Relaxed point defects in PtZn2O4 (P1)

Each is one defect in a periodic cell, named by the atoms that it adds and removes. Nearby atoms may have rearranged, and its site needn't be the most stable one. Unless it was free, the lattice is the bulk crystal's, which may come from another functional.

O in place of one Zn atom (O65Pt16Zn31, charge -1, atomic moments summing to 0.9 μB), loosely relaxed in r2SCAN:
112
Lattice="-8.4519 -8.4394 -0.085 -0.1358 8.4903 -8.5415 8.5021 -0.135 -8.5407" pbc="T T T"
Zn 3.241 2.936 -16.168
Pt 0.985 0.927 -16.062
Zn 5.183 5.099 -16.09
Zn 7.231 7.199 -16.076
O 2.797 3.299 -14.165
O 0.895 1.112 -14.066
O -1.22 -1.23 -14.01
Pt 0.869 3.123 -13.977
Pt 7.367 5.172 -13.891
O 5.342 5.308 -13.914
Pt 5.181 7.328 -13.91
O 3.516 2.728 -13.143
Zn -0.098 -0.059 -12.811
Zn 4.497 4.312 -12.429
Zn 3.012 -1.107 -11.995
O -3.319 -0.991 -11.958
O 0.85 3.2 -11.969
O -1.029 -3.291 -11.95
Zn 2.985 7.357 -11.859
Zn 1.066 -3.269 -11.84
Pt -3.294 1.045 -11.824
Zn 0.949 5.248 -11.808
O 1.008 -1.184 -11.674
Pt 5.298 0.915 -11.726
O -1.261 1.093 -11.669
Zn -1.203 3.253 -11.693
O 3.038 5.314 -11.663
Zn 7.464 3.123 -11.603
O 3.352 0.769 -11.53
O 5.468 2.918 -11.513
Zn 2.368 2.337 -11.141
Zn -2.169 -2.157 -10.839
O -5.501 -1.165 -9.756
O -3.181 1.066 -9.797
O -1.03 -5.536 -9.664
Pt 3.175 -3.297 -9.689
O -3.336 -3.235 -9.697
O 1.119 -3.177 -9.711
O 3.004 -1.288 -9.685
Pt 0.995 -1.154 -9.661
O 5.431 0.91 -9.688
O -1.186 3.031 -9.675
O 1.044 5.343 -9.669
O -1.041 -1.019 -9.635
Pt 7.438 0.897 -9.589
Pt -1.158 1.024 -9.642
Zn -3.273 3.238 -9.627
O 3.176 3.242 -9.62
Pt 3.104 5.234 -9.641
Pt 0.932 7.359 -9.629
O 0.874 0.879 -9.518
Zn 5.307 3.098 -9.499
Zn -0.012 -4.351 -8.502
Zn 4.149 -0.172 -8.517
Zn -4.398 -0.052 -8.492
Zn -0.121 4.148 -8.47
O 3.242 -3.431 -7.678
O -5.298 -3.319 -7.728
O -7.565 -0.964 -7.673
O -0.938 -7.629 -7.648
O -3.235 -5.321 -7.612
Zn -3.231 -3.282 -7.583
Zn -1.2 -1.171 -7.557
O 0.957 -1.053 -7.618
O -1.04 0.945 -7.612
O -5.55 1.15 -7.572
O -3.295 3.222 -7.589
Pt 1.001 0.971 -7.488
Zn 3.23 3.06 -7.492
O 1.129 -5.548 -7.443
O -1.148 -3.187 -7.425
O 5.341 -1.265 -7.376
O -3.211 -1.15 -7.418
O 3.007 1.008 -7.439
O 1.062 2.987 -7.371
O -1.212 5.335 -7.372
Zn -2.088 -6.386 -6.564
Zn 2.227 -2.241 -6.566
Zn -6.287 -2.113 -6.605
Zn -2.247 2.159 -6.436
O -5.437 -5.377 -5.474
O 1.044 1.098 -5.456
O -7.561 -3.272 -5.418
O 0.922 -3.326 -5.393
Pt -1.11 -3.214 -5.398
O -3.135 -3.095 -5.443
O -1.186 -1.19 -5.431
O -5.245 -1.092 -5.39
Pt -3.268 -1.052 -5.405
O 3.298 -1.107 -5.361
Zn 3.179 1.002 -5.374
O -3.175 -7.576 -5.324
O -1.01 -5.256 -5.327
Pt 1.012 3.139 -5.341
O -1.027 3.286 -5.282
O -3.169 0.939 -5.19
Zn -4.332 -4.276 -4.251
Zn -0.069 -0.086 -4.222
O -5.162 -7.525 -3.378
O -7.489 -5.227 -3.42
O -1.007 -3.231 -3.376
O -3.29 -0.952 -3.378
O -3.117 -5.441 -3.196
O -5.406 -3.052 -3.163
O 1.101 -1.175 -3.105
O -1.144 1.101 -3.082
Zn -6.221 -6.255 -2.348
Zn -2.188 -2.142 -2.283
O -7.464 -7.525 -1.055
O -5.231 -5.166 -1.122
O -3.314 -3.186 -1.093
O -0.969 -1.014 -1.073

O in place of one Pt atom (O65Pt15Zn32, charge -2, atomic moments summing to 1.8 μB), loosely relaxed in r2SCAN:
112
Lattice="-8.4519 -8.4394 -0.085 -0.1358 8.4903 -8.5415 8.5021 -0.135 -8.5407" pbc="T T T"
Zn 5.251 5.182 -16.119
Zn 3.12 3.196 -16.014
Zn 7.407 7.404 -15.964
O -1.225 -1.219 -13.95
O 2.979 3.019 -13.934
Pt 0.963 3.111 -13.898
Pt 7.342 5.189 -13.88
O 5.313 5.32 -13.909
Pt 5.183 7.346 -13.897
Zn 3.003 0.97 -13.82
O 1.026 1.133 -13.83
Zn -0.083 -0.031 -12.787
Zn 4.116 4.094 -12.734
O -1.033 -3.283 -11.938
Zn 3.049 -1.18 -11.884
O -3.347 -0.969 -11.942
O 0.849 3.186 -11.863
Zn 2.961 7.361 -11.875
Zn 1.03 -3.293 -11.794
O 3.236 0.879 -11.768
Pt 5.239 0.963 -11.755
Pt -3.291 1.06 -11.811
Zn 0.951 5.251 -11.784
O 1.028 -1.197 -11.656
O 5.317 2.964 -11.662
Zn -1.183 3.27 -11.674
O 3.016 5.307 -11.661
O -1.265 1.102 -11.644
Zn 7.37 3.141 -11.641
Zn -2.205 -2.172 -10.872
Zn 2.165 2.214 -10.843
O -5.511 -1.165 -9.783
O -3.177 1.067 -9.774
O -1.063 -5.48 -9.697
Pt 3.181 -3.267 -9.674
O -3.335 -3.207 -9.674
O 1.129 -3.147 -9.673
O 3.035 -1.232 -9.684
Pt 1.011 -1.139 -9.65
O 5.374 0.986 -9.723
O 1.05 5.338 -9.661
Pt 0.908 7.386 -9.656
O -1.03 -1.007 -9.642
Pt 7.43 0.941 -9.614
Pt -1.164 1.046 -9.631
O -1.213 3.053 -9.626
Zn -3.318 3.247 -9.589
O 3.18 3.238 -9.561
Pt 3.102 5.234 -9.634
O 0.887 0.925 -9.526
Zn 5.294 3.141 -9.54
Zn -4.261 -0.201 -8.653
Zn 4.223 -0.135 -8.455
Zn -0.118 4.222 -8.451
Zn 0.007 -4.442 -8.428
O -0.991 -7.569 -7.719
O -5.253 -3.274 -7.704
O 3.31 -3.261 -7.665
O -7.595 -1.154 -7.746
O -6.673 0.957 -7.706
O -3.216 -5.292 -7.604
Zn -3.187 -3.291 -7.578
Zn -1.158 -1.18 -7.553
O 0.954 -1.008 -7.604
O -1.038 0.971 -7.595
O -3.391 3.245 -7.566
Pt 1.01 1.016 -7.472
O -5.37 1.09 -7.535
Zn 3.265 3.11 -7.452
O -1.121 -3.18 -7.41
O -3.168 -1.155 -7.405
O 5.409 -1.222 -7.358
O 3.014 1.045 -7.429
O 1.074 3.031 -7.366
O -1.231 5.38 -7.356
O 1.268 -5.344 -7.324
Zn -1.999 -6.373 -6.626
Zn -6.354 -2.1 -6.636
Zn 2.198 -2.201 -6.519
Zn -2.24 2.21 -6.485
O -5.44 -5.342 -5.458
O 1.04 1.124 -5.456
O -7.574 -3.252 -5.39
O 0.961 -3.309 -5.36
Pt -1.073 -3.208 -5.384
O -3.111 -3.077 -5.408
O -1.214 -1.17 -5.414
Pt -3.263 -1.05 -5.397
O 3.304 -1.06 -5.364
O -5.278 -0.966 -5.405
Zn 3.197 1.038 -5.362
O -3.153 -7.545 -5.303
O -0.937 -5.232 -5.333
O -3.329 0.987 -5.264
Pt 1.005 3.164 -5.334
O -1.039 3.297 -5.305
Zn -4.309 -4.295 -4.223
Zn -0.089 -0.046 -4.188
O -5.159 -7.491 -3.372
O -7.529 -5.211 -3.417
O -1.003 -3.215 -3.358
O -3.325 -0.93 -3.368
O -3.094 -5.428 -3.169
O -5.416 -3.081 -3.158
O 1.09 -1.155 -3.155
O -1.23 1.152 -3.142
Zn -6.299 -6.279 -2.301
Zn -2.16 -2.092 -2.265
O -7.542 -7.537 -1.313
O -5.264 -5.149 -1.079
O -3.309 -3.171 -1.115
O -0.978 -0.973 -1.089

O in place of one Pt atom (O65Pt15Zn32, charge -4), loosely relaxed in r2SCAN:
112
Lattice="-8.4519 -8.4394 -0.085 -0.1358 8.4903 -8.5415 8.5021 -0.135 -8.5407" pbc="T T T"
Zn 3.161 3.033 -16.106
Zn 5.272 5.294 -16.11
Zn 7.503 7.429 -15.873
Zn 2.985 0.912 -14.111
O -1.228 -1.202 -13.898
Pt 1 3.109 -13.91
O 3.002 3.063 -13.925
O 5.32 5.335 -13.853
Pt 5.178 7.353 -13.868
O 1.054 1.122 -13.848
Pt 7.34 5.184 -13.837
Zn -0.047 0.012 -12.785
Zn 4.121 4.082 -12.73
O -1.045 -3.311 -11.892
Zn 3.019 -1.14 -11.916
O -3.366 -0.967 -11.916
O 0.866 3.16 -11.851
Zn 1.032 -3.285 -11.774
O 3.232 0.875 -11.849
Pt -3.288 1.067 -11.822
Zn 0.969 5.202 -11.768
Zn 2.938 7.356 -11.842
Pt 5.225 0.939 -11.718
O -1.263 1.107 -11.652
Zn -1.162 3.246 -11.705
O 1.01 -1.194 -11.642
O 5.306 2.943 -11.637
Zn 7.361 3.104 -11.641
O 3.021 5.297 -11.634
Zn -2.233 -2.185 -10.854
Zn 2.203 2.182 -10.885
O -5.527 -1.215 -9.751
O -3.185 1.084 -9.805
O -1.083 -5.513 -9.676
O -3.345 -3.248 -9.672
Pt 3.237 -3.182 -9.673
O 1.163 -3.138 -9.673
O 3.001 -1.149 -9.676
O 5.326 0.987 -9.665
O -1.18 3.044 -9.654
Pt 0.986 -1.133 -9.636
O -1.061 -1.02 -9.644
Pt -1.185 1.034 -9.636
Zn -3.222 3.325 -9.587
Pt 3.092 5.192 -9.61
O 1.046 5.266 -9.606
Pt 0.885 7.302 -9.607
O 0.869 0.918 -9.497
Pt 7.369 0.902 -9.547
Zn 5.283 3.121 -9.525
O 3.169 3.19 -9.549
Zn -4.525 -0.081 -8.519
Zn 0.05 -4.498 -8.422
Zn 4.189 -0.133 -8.41
Zn -0.181 4.192 -8.384
O -1.002 -7.571 -7.661
O -5.282 -3.34 -7.684
O 3.342 -3.229 -7.677
O -7.498 -1.03 -7.706
O -3.24 -5.309 -7.584
Zn -3.197 -3.306 -7.581
Zn -1.224 -1.204 -7.572
O 0.915 -1.025 -7.59
O -1.1 0.937 -7.605
O -3.235 3.493 -7.609
O -1.112 -3.21 -7.424
O -3.219 -1.232 -7.404
Pt 0.953 0.996 -7.446
O 2.959 1.034 -7.394
Zn 3.24 3.073 -7.427
O 1.326 -5.314 -7.322
O 5.417 -1.173 -7.321
O -4.673 1.297 -7.307
O 1.025 3.008 -7.337
O -1.167 5.465 -7.308
Zn -2.649 2.007 -6.662
Zn -2.011 -6.368 -6.599
Zn -6.368 -2.132 -6.646
Zn 2.189 -2.242 -6.536
O -5.459 -5.359 -5.427
O -7.574 -3.263 -5.363
O 0.972 -3.306 -5.352
Pt -1.055 -3.228 -5.395
O -3.1 -3.122 -5.418
O -1.215 -1.19 -5.413
Pt -3.271 -1.096 -5.39
O -5.282 -1.044 -5.399
Zn 3.17 1.015 -5.355
O 0.994 1.109 -5.425
O -3.172 -7.541 -5.317
O -0.916 -5.244 -5.341
O 3.289 -1.087 -5.343
Pt 0.971 3.157 -5.306
O -1.06 3.299 -5.284
O -3.276 0.914 -5.161
Zn -4.306 -4.273 -4.237
Zn -0.11 -0.076 -4.168
O -5.15 -7.497 -3.4
O -7.517 -5.21 -3.395
O -0.986 -3.238 -3.369
O -3.328 -0.95 -3.354
O -3.077 -5.42 -3.21
O -5.401 -3.047 -3.166
O 1.058 -1.22 -3.135
O -1.24 1.105 -3.081
Zn -6.044 -6.046 -2.429
Zn -2.116 -2.077 -2.3
O -7.64 -7.69 -1.418
O -5.084 -4.996 -1.124
O -3.264 -3.06 -1.122
O -1.006 -1.018 -1.029
O -6.625 -6.924 -0.775

O in place of one Pt atom (O65Pt15Zn32, charge -1, atomic moments summing to 0.9 μB), loosely relaxed in r2SCAN:
112
Lattice="-8.4519 -8.4394 -0.085 -0.1358 8.4903 -8.5415 8.5021 -0.135 -8.5407" pbc="T T T"
O 1.745 0.793 -16.187
Zn 5.261 5.173 -16.116
Zn 3.139 3.166 -16.014
Zn 7.396 7.393 -15.977
O -1.223 -1.216 -13.965
O 2.976 3.003 -13.946
Pt 0.961 3.106 -13.905
Pt 7.347 5.191 -13.885
O 5.315 5.318 -13.92
Pt 5.183 7.345 -13.904
Zn 2.999 0.956 -13.799
O 1.012 1.145 -13.805
Zn -0.104 -0.048 -12.774
Zn 4.122 4.091 -12.737
O -3.342 -0.967 -11.952
O -1.032 -3.28 -11.945
Zn 3.055 -1.183 -11.873
O 0.863 3.186 -11.895
Zn 2.964 7.361 -11.881
Zn 1.031 -3.289 -11.797
O 3.244 0.878 -11.759
Pt 5.248 0.962 -11.752
Pt -3.292 1.063 -11.815
Zn 0.947 5.264 -11.785
O 1.031 -1.197 -11.656
O 5.321 2.965 -11.661
Zn -1.191 3.27 -11.676
O 3.009 5.3 -11.67
O -1.265 1.11 -11.645
Zn 7.373 3.147 -11.646
Zn -2.205 -2.171 -10.874
Zn 2.171 2.212 -10.839
O -5.51 -1.17 -9.803
O -3.18 1.071 -9.776
O -1.05 -5.481 -9.696
Pt 3.179 -3.273 -9.662
O -3.337 -3.207 -9.678
O 1.128 -3.147 -9.669
O 3.034 -1.238 -9.678
O 5.396 0.987 -9.721
O 1.047 5.34 -9.671
Pt 0.913 7.386 -9.656
Pt 1.008 -1.136 -9.649
O -1.031 -1.006 -9.642
Pt 7.448 0.942 -9.602
Pt -1.164 1.046 -9.634
O -1.206 3.055 -9.633
O 3.179 3.236 -9.562
Zn -3.314 3.25 -9.602
Pt 3.1 5.23 -9.643
O 0.887 0.926 -9.528
Zn 5.296 3.144 -9.543
Zn -4.259 -0.217 -8.673
Zn 4.222 -0.128 -8.463
Zn -0.111 4.213 -8.452
Zn -0.011 -4.408 -8.446
O -7.565 -1.132 -7.756
O -0.972 -7.564 -7.711
O -5.253 -3.271 -7.713
O 3.29 -3.288 -7.655
O -3.21 -5.291 -7.609
Zn -3.189 -3.287 -7.581
Zn -1.164 -1.169 -7.552
O 0.954 -1.008 -7.604
O -1.034 0.972 -7.597
O -5.45 1.061 -7.578
O -3.384 3.242 -7.569
Pt 1.014 1.016 -7.472
Zn 3.269 3.11 -7.453
O -1.126 -3.17 -7.407
O 5.405 -1.23 -7.365
O -3.175 -1.144 -7.403
O 3.018 1.046 -7.431
O 1.078 3.031 -7.366
O -1.214 5.397 -7.364
O 1.252 -5.314 -7.305
Zn -2.01 -6.374 -6.618
Zn -6.338 -2.116 -6.619
Zn 2.194 -2.19 -6.515
Zn -2.229 2.201 -6.485
O -5.439 -5.337 -5.46
O 1.041 1.127 -5.457
O 0.962 -3.32 -5.358
O -7.569 -3.247 -5.393
Pt -1.076 -3.203 -5.382
O -3.111 -3.073 -5.409
O -1.216 -1.168 -5.412
O 3.305 -1.061 -5.365
O -5.281 -0.963 -5.399
Pt -3.264 -1.046 -5.394
Zn 3.2 1.044 -5.364
O -3.152 -7.546 -5.306
O -0.935 -5.229 -5.336
O -3.335 0.99 -5.262
Pt 1.007 3.167 -5.335
O -1.037 3.299 -5.307
Zn -4.312 -4.29 -4.225
Zn -0.092 -0.042 -4.194
O -5.16 -7.491 -3.374
O -7.525 -5.208 -3.417
O -0.999 -3.218 -3.356
O -3.32 -0.93 -3.365
O -3.101 -5.425 -3.168
O -5.412 -3.081 -3.14
O 1.086 -1.147 -3.148
O -1.22 1.151 -3.124
Zn -6.29 -6.272 -2.309
Zn -2.161 -2.098 -2.26
O -7.518 -7.538 -1.274
O -5.273 -5.154 -1.059
O -3.311 -3.171 -1.101
O -0.973 -0.971 -1.08

O in place of one Pt atom (O65Pt15Zn32, charge -3, atomic moments summing to 0.9 μB), loosely relaxed in r2SCAN:
112
Lattice="-8.4519 -8.4394 -0.085 -0.1358 8.4903 -8.5415 8.5021 -0.135 -8.5407" pbc="T T T"
Zn 5.268 5.238 -16.135
Zn 3.104 3.208 -15.974
Zn 7.462 7.438 -15.942
O -1.233 -1.21 -13.941
Zn 2.927 0.964 -13.865
Pt 0.942 3.114 -13.891
O 2.954 3.072 -13.876
Pt 7.34 5.197 -13.877
O 5.315 5.331 -13.899
Pt 5.174 7.351 -13.893
O 0.991 1.128 -13.831
Zn -0.09 -0.019 -12.77
Zn 4.127 4.104 -12.721
O -1.041 -3.287 -11.936
Zn 3.039 -1.173 -11.898
O -3.357 -0.969 -11.937
Zn 2.931 7.348 -11.887
Zn 1.029 -3.298 -11.791
O 3.23 0.879 -11.805
Pt 5.235 0.96 -11.752
Pt -3.314 1.061 -11.81
O 0.816 3.175 -11.839
Zn 0.924 5.233 -11.784
O 5.319 2.961 -11.658
Zn -1.203 3.264 -11.675
O 2.988 5.283 -11.673
O 1.019 -1.2 -11.649
O -1.287 1.101 -11.642
Zn 7.373 3.136 -11.629
Zn -2.225 -2.19 -10.873
Zn 2.158 2.204 -10.863
O -5.522 -1.249 -9.864
O -3.174 1.066 -9.777
O -1.08 -5.481 -9.69
Pt 3.182 -3.256 -9.672
O -3.361 -3.231 -9.69
O 1.126 -3.141 -9.671
O 3.018 -1.217 -9.682
O 5.338 0.983 -9.712
Pt 3.073 5.191 -9.655
O 1.026 5.322 -9.663
Pt 0.903 7.384 -9.659
Pt 0.995 -1.133 -9.645
O -1.049 -1.014 -9.647
Pt 7.405 0.939 -9.608
Pt -1.169 1.041 -9.629
O -1.231 3.046 -9.623
Zn -3.328 3.254 -9.575
O 0.881 0.927 -9.522
Zn 5.275 3.115 -9.533
O 3.164 3.19 -9.55
Zn -4.241 -0.288 -8.723
Zn 0.009 -4.474 -8.403
Zn 4.206 -0.126 -8.437
Zn -0.137 4.221 -8.45
O -5.786 0.819 -8.19
O -1.024 -7.564 -7.715
O -5.279 -3.293 -7.718
O 3.311 -3.25 -7.667
O -7.559 -1.076 -7.748
O -3.239 -5.298 -7.595
Zn -3.208 -3.302 -7.585
Zn -1.169 -1.19 -7.555
O 0.939 -1.013 -7.598
O -1.059 0.968 -7.596
O -3.344 3.356 -7.555
Pt 0.988 1.009 -7.471
O -1.138 -3.189 -7.416
O -3.174 -1.189 -7.417
O 2.99 1.037 -7.401
O 1.045 3.024 -7.357
Zn 3.242 3.096 -7.446
O -1.209 5.417 -7.352
O 1.272 -5.359 -7.327
O 5.406 -1.209 -7.349
O -4.937 1.34 -7.223
Zn -6.355 -2.074 -6.67
Zn -2.008 -6.369 -6.618
Zn 2.174 -2.228 -6.518
Zn -2.28 2.206 -6.495
O -5.455 -5.344 -5.452
O 1.018 1.125 -5.454
O 0.933 -3.299 -5.362
O -7.576 -3.249 -5.387
Pt -1.096 -3.21 -5.388
O -3.135 -3.078 -5.415
O -1.223 -1.169 -5.424
O 3.292 -1.07 -5.364
O -5.283 -0.974 -5.408
Pt -3.269 -1.047 -5.404
O -3.181 -7.541 -5.298
O -0.965 -5.229 -5.332
Zn 3.169 1.038 -5.329
Pt 0.991 3.169 -5.32
O -1.048 3.306 -5.305
O -3.286 0.984 -5.234
Zn -4.326 -4.293 -4.222
Zn -0.101 -0.05 -4.189
O -7.525 -5.212 -3.403
O -1.032 -3.221 -3.364
O -3.331 -0.93 -3.378
O -5.18 -7.491 -3.348
O -3.114 -5.428 -3.164
O -5.419 -3.069 -3.157
O 1.059 -1.179 -3.171
O -1.239 1.146 -3.141
Zn -2.159 -2.075 -2.267
Zn -6.318 -6.295 -2.212
O -7.576 -7.549 -1.32
O -5.25 -5.122 -1.071
O -3.31 -3.151 -1.125
O -0.987 -0.969 -1.079

Zn in place of one O atom (O63Pt16Zn33, charge +2), loosely relaxed in r2SCAN:
112
Lattice="-8.4519 -8.4394 -0.085 -0.1358 8.4903 -8.5415 8.5021 -0.135 -8.5407" pbc="T T T"
Pt 0.997 0.971 -16.055
Zn 5.201 5.184 -16.127
Zn 7.223 7.305 -16.059
Zn 3.234 3.08 -16.012
O -1.224 -1.184 -13.998
Zn 3.162 0.881 -13.997
O 1.019 1.066 -14.027
O 5.342 5.381 -13.988
Pt 0.971 3.1 -13.885
Pt 7.356 5.221 -13.873
Pt 5.176 7.391 -13.905
O 2.995 3.025 -13.809
Zn -0.114 -0.088 -12.763
Zn 4.257 4.321 -12.831
O -1.052 -3.276 -11.936
Zn 3.044 -1.184 -11.855
O -3.331 -0.973 -11.948
O 3.319 0.822 -11.917
Zn 1.035 -3.248 -11.796
Pt 5.301 0.925 -11.795
Pt -3.268 1.054 -11.78
O 0.945 3.154 -11.842
Zn 0.929 5.301 -11.79
Zn 2.989 7.381 -11.832
O 5.212 2.958 -11.663
Zn -1.207 3.236 -11.689
Zn 7.373 3.162 -11.659
O 2.997 5.291 -11.661
O 1.011 -1.151 -11.606
O -1.22 1.082 -11.611
Zn 2.907 2.656 -11.61
Zn -2.257 -2.207 -10.845
O 5.4 0.986 -9.763
O -3.131 1.091 -9.761
Zn 1.091 2.462 -9.819
O -1.055 -5.476 -9.716
O -3.398 -3.293 -9.684
O 1.133 -3.129 -9.669
O -5.485 -1.184 -9.729
O 2.98 -1.202 -9.665
O 2.912 3.186 -9.675
Pt 3.168 -3.252 -9.642
O -1.082 -1.074 -9.583
Pt 0.939 -1.092 -9.581
Pt -1.069 0.93 -9.571
Pt 7.419 0.955 -9.61
O -0.867 2.983 -9.642
Zn -3.349 3.221 -9.6
Pt 3.04 5.224 -9.629
O 1.003 5.384 -9.646
Pt 0.934 7.402 -9.616
Zn 5.327 3.132 -9.544
Zn 0 -4.371 -8.483
Zn -4.366 -0.059 -8.509
Zn 4.147 -0.097 -8.487
Zn -0.144 4.303 -8.322
O -0.905 -7.544 -7.661
O -3.259 -5.345 -7.653
O -5.346 -3.342 -7.711
O -7.567 -0.917 -7.663
O 3.258 -3.363 -7.621
Zn -3.245 -3.309 -7.582
O 0.903 -1.058 -7.562
O -1.071 0.863 -7.568
O -3.276 3.258 -7.605
Zn -1.232 -1.256 -7.511
Pt 0.94 0.937 -7.519
O -5.499 1.16 -7.471
O 1.199 -5.505 -7.359
O -1.151 -3.249 -7.387
O -3.241 -1.205 -7.403
O 5.348 -1.163 -7.374
O 2.954 1.049 -7.449
O 1.027 2.989 -7.38
Zn 3.243 3.074 -7.376
O -1.241 5.448 -7.338
Zn -6.332 -2.131 -6.585
Zn -2.095 -6.344 -6.543
Zn 2.224 -2.202 -6.507
Zn -2.193 2.191 -6.49
O 1.028 1.123 -5.451
O -5.448 -5.359 -5.415
O -7.576 -3.251 -5.383
Pt -1.076 -3.255 -5.363
O -3.109 -3.135 -5.406
O -1.201 -1.223 -5.391
Pt -3.248 -1.112 -5.389
O -5.262 -1.044 -5.375
O -3.178 -7.522 -5.277
O -0.929 -5.278 -5.313
O 0.965 -3.362 -5.338
O 3.295 -1.06 -5.333
O -3.232 0.931 -5.285
Zn 3.16 1.018 -5.349
Pt 0.995 3.157 -5.327
O -1.047 3.319 -5.288
Zn -4.315 -4.289 -4.184
Zn -0.089 -0.064 -4.202
O -7.519 -5.195 -3.415
O -3.255 -0.953 -3.365
O -5.138 -7.491 -3.332
O -0.98 -3.262 -3.337
O -3.083 -5.434 -3.11
O -5.412 -3.066 -3.119
O 1.101 -1.126 -3.09
O -1.173 1.166 -3.09
Zn -6.2 -6.174 -2.369
Zn -2.153 -2.141 -2.25
O -3.313 -3.185 -1.087
O -0.959 -0.954 -1.065
O -7.48 -7.475 -1.029
O -5.275 -5.125 -1.046

Zn in place of one O atom (O63Pt16Zn33, charge +4), loosely relaxed in r2SCAN:
112
Lattice="-8.4519 -8.4394 -0.085 -0.1358 8.4903 -8.5415 8.5021 -0.135 -8.5407" pbc="T T T"
Zn 5.285 5.401 -16.25
Pt 1.034 0.976 -16.06
Zn 3.059 3.085 -16.128
Zn 7.343 7.242 -16.085
O -1.18 -1.19 -14.06
O 5.38 5.363 -14.12
O 1.039 1.089 -14.033
Pt 5.234 7.371 -13.964
Zn 3.135 0.928 -13.924
Pt 0.97 3.122 -13.906
O 3.014 3.191 -13.896
Pt 7.387 5.205 -13.929
Zn 3.511 5.104 -13.647
Zn -0.111 -0.095 -12.788
O -0.985 -3.238 -11.994
O -3.341 -0.993 -12.007
Zn 3.099 -1.17 -11.89
Pt -3.288 1.045 -11.85
O 3.29 1.008 -11.856
O 0.9 3.16 -11.895
Zn 3.664 3.346 -11.897
Zn 1.074 -3.255 -11.844
Zn 3.005 7.405 -11.809
O 1.088 -1.149 -11.692
Pt 5.325 0.908 -11.736
O -1.26 1.095 -11.668
Zn -1.168 3.237 -11.722
O 2.997 5.238 -11.707
Zn 0.898 5.255 -11.736
O 5.466 2.884 -11.618
Zn 7.455 3.196 -11.627
Zn -2.216 -2.196 -10.901
Zn 1.953 1.992 -10.706
Zn -3.292 3.284 -9.866
O -3.201 1.107 -9.792
O -0.996 -5.511 -9.712
O -3.328 -3.251 -9.701
Pt 3.21 -3.279 -9.679
O 1.165 -3.159 -9.696
O -5.464 -1.162 -9.74
Pt 1 -1.157 -9.693
O 3.032 -1.245 -9.701
O -1.032 -1.017 -9.691
O 5.451 0.939 -9.733
Pt -1.204 1.025 -9.655
O 3.196 3.218 -9.742
Pt 7.465 0.924 -9.611
O -1.291 3.038 -9.611
Pt 3.114 5.238 -9.648
O 1.061 5.368 -9.65
Pt 0.971 7.383 -9.621
O 0.848 0.887 -9.529
Zn 5.397 3.134 -9.515
Zn -0.022 -4.352 -8.513
Zn 4.179 -0.08 -8.517
Zn -4.362 -0.048 -8.508
Zn -0.092 4.157 -8.49
O -0.845 -7.569 -7.67
O -5.269 -3.3 -7.747
O 0.894 -1.021 -7.659
O -7.504 -0.912 -7.668
O -3.214 -5.331 -7.636
O 3.371 -3.41 -7.618
Zn -3.192 -3.287 -7.611
Zn -1.219 -1.213 -7.626
O -1.044 0.94 -7.621
Pt 1.005 0.997 -7.477
Zn 3.273 3.096 -7.486
O 1.164 -5.492 -7.392
O -1.112 -3.194 -7.421
O -3.197 -1.144 -7.413
O 5.439 -1.093 -7.428
O 3.001 1.018 -7.41
O -5.429 1.233 -7.429
O 1.101 3.004 -7.391
O -1.227 5.32 -7.418
Zn 2.079 -2.18 -6.723
Zn -2.048 -6.351 -6.567
Zn -6.278 -2.129 -6.599
Zn -1.869 1.888 -6.172
O -5.419 -5.321 -5.495
O -3.077 -3.093 -5.454
O 1.047 1.115 -5.469
O 1.002 -3.34 -5.377
O -7.543 -3.247 -5.419
Pt -1.053 -3.226 -5.403
O 3.341 -1.352 -5.369
O -1.178 -1.193 -5.44
Pt -3.229 -1.088 -5.406
O -5.238 -0.996 -5.385
Zn 3.211 1.088 -5.376
Pt 1.044 3.169 -5.35
O -3.173 -7.547 -5.326
O -0.906 -5.258 -5.349
O -0.999 3.319 -5.288
O -3.258 0.957 -5.243
Zn -4.301 -4.254 -4.29
Zn -0.041 -0.12 -4.199
O -5.157 -7.499 -3.425
O -7.479 -5.21 -3.431
O -0.984 -3.249 -3.375
O -3.303 -0.978 -3.37
O -3.078 -5.444 -3.302
O -5.387 -3.085 -3.136
O 1.143 -1.17 -3.092
O -1.158 1.08 -3.095
Zn -6.202 -6.214 -2.378
Zn -2.113 -2.107 -2.293
O -5.158 -5.16 -1.065
O -3.277 -3.208 -1.107
O -0.927 -0.986 -1.074
O -7.43 -7.484 -1.039
